Relaxed crystal structures

Sc6Ir7Al16 (Fm-3m), relaxed in r2SCAN:
{"group": "Fm-3m", "cell": {"a": 12.308}, "sites": [["Sc", "24e", 0.2922, 0, 0], ["Ir", "4a", 0, 0, 0], ["Ir", "24d", 0, 0.25, 0.25], ["Al", "32f", 0.1199, 0.1199, 0.1199], ["Al", "32f", 0.3332, 0.3332, 0.3332]]}

Sc6Ru7Al16 (Fm-3m), relaxed in r2SCAN:
{"group": "Fm-3m", "cell": {"a": 12.314}, "sites": [["Sc", "24e", 0.2893, 0, 0], ["Ru", "4a", 0, 0, 0], ["Ru", "24d", 0, 0.25, 0.25], ["Al", "32f", 0.1204, 0.1204, 0.1204], ["Al", "32f", 0.3349, 0.3349, 0.3349]]}

Sc6Ni7Al16 (Fm-3m), relaxed in r2SCAN:
{"group": "Fm-3m", "cell": {"a": 12.035}, "sites": [["Sc", "24e", 0.3033, 0, 0], ["Ni", "4a", 0, 0, 0], ["Ni", "24d", 0, 0.25, 0.25], ["Al", "32f", 0.1191, 0.1191, 0.1191], ["Al", "32f", 0.3328, 0.3328, 0.3328]]}

Li6Pt7Al16 (Fm-3m), relaxed in r2SCAN:
{"group": "Fm-3m", "cell": {"a": 12.19}, "sites": [["Li", "24e", 0.2719, 0, 0], ["Pt", "4a", 0, 0, 0], ["Pt", "24d", 0, 0.25, 0.25], ["Al", "32f", 0.1224, 0.1224, 0.1224], ["Al", "32f", 0.3495, 0.3495, 0.3495]]}

Li6Pt7Al16 (R-3m), relaxed in r2SCAN:
{"group": "R-3m", "cell": {"a": 4.31, "c": 75.946}, "sites": [["Pt", "3a", 0, 0, 0], ["Pt", "6c", 0, 0, 0.3793], ["Pt", "6c", 0, 0, 0.7589], ["Pt", "6c", 0, 0, 0.1382], ["Li", "6c", 0, 0, 0.6896], ["Li", "6c", 0, 0, 0.0684], ["Li", "6c", 0, 0, 0.4471], ["Al", "6c", 0, 0, 0.3448], ["Al", "6c", 0, 0, 0.0343], ["Al", "6c", 0, 0, 0.7239], ["Al", "6c", 0, 0, 0.4133], ["Al", "6c", 0, 0, 0.1027], ["Al", "6c", 0, 0, 0.792], ["Al", "6c", 0, 0, 0.4817], ["Al", "6c", 0, 0, 0.8278]]}

Li6Au7Al16 (Fm-3m), relaxed in PBEsol:
{"group": "Fm-3m", "cell": {"a": 12.524}, "sites": [["Li", "24e", 0.3084, 0, 0], ["Au", "4a", 0, 0, 0], ["Au", "24d", 0, 0.25, 0.25], ["Al", "32f", 0.1195, 0.1195, 0.1195], ["Al", "32f", 0.3321, 0.3321, 0.3321]]}

Li6Pt7Al16 (Fm-3m), relaxed in PBEsol:
{"group": "Fm-3m", "cell": {"a": 12.171}, "sites": [["Li", "24e", 0.2724, 0, 0], ["Pt", "4a", 0, 0, 0], ["Pt", "24d", 0, 0.25, 0.25], ["Al", "32f", 0.1224, 0.1224, 0.1224], ["Al", "32f", 0.3495, 0.3495, 0.3495]]}

Mg6Ir7Al16 (Fm-3m), relaxed in r2SCAN:
{"group": "Fm-3m", "cell": {"a": 12.259}, "sites": [["Mg", "24e", 0.3, 0, 0], ["Ir", "4a", 0, 0, 0], ["Ir", "24d", 0, 0.25, 0.25], ["Al", "32f", 0.1194, 0.1194, 0.1194], ["Al", "32f", 0.3321, 0.3321, 0.3321]]}

Li6Ir7Al16 (Fm-3m), relaxed in r2SCAN:
{"group": "Fm-3m", "cell": {"a": 12.149}, "sites": [["Li", "24e", 0.2683, 0, 0], ["Ir", "4a", 0, 0, 0], ["Ir", "24d", 0, 0.25, 0.25], ["Al", "32f", 0.1215, 0.1215, 0.1215], ["Al", "32f", 0.3431, 0.3431, 0.3431]]}

Li6Rh7Al16 (Fm-3m), relaxed in r2SCAN:
{"group": "Fm-3m", "cell": {"a": 12.132}, "sites": [["Li", "24e", 0.2722, 0, 0], ["Rh", "4a", 0, 0, 0], ["Rh", "24d", 0, 0.25, 0.25], ["Al", "32f", 0.1207, 0.1207, 0.1207], ["Al", "32f", 0.3408, 0.3408, 0.3408]]}

Li6Co7Al16 (Fm-3m), relaxed in PBEsol:
{"group": "Fm-3m", "cell": {"a": 11.705}, "sites": [["Li", "24e", 0.2767, 0, 0], ["Co", "4a", 0, 0, 0], ["Co", "24d", 0, 0.25, 0.25], ["Al", "32f", 0.12, 0.12, 0.12], ["Al", "32f", 0.3428, 0.3428, 0.3428]]}

Li6Co7Al16 (Fm-3m), relaxed in r2SCAN:
{"group": "Fm-3m", "cell": {"a": 11.73}, "sites": [["Li", "24e", 0.2759, 0, 0], ["Co", "4a", 0, 0, 0], ["Co", "24d", 0, 0.25, 0.25], ["Al", "32f", 0.12, 0.12, 0.12], ["Al", "32f", 0.3415, 0.3415, 0.3415]]}
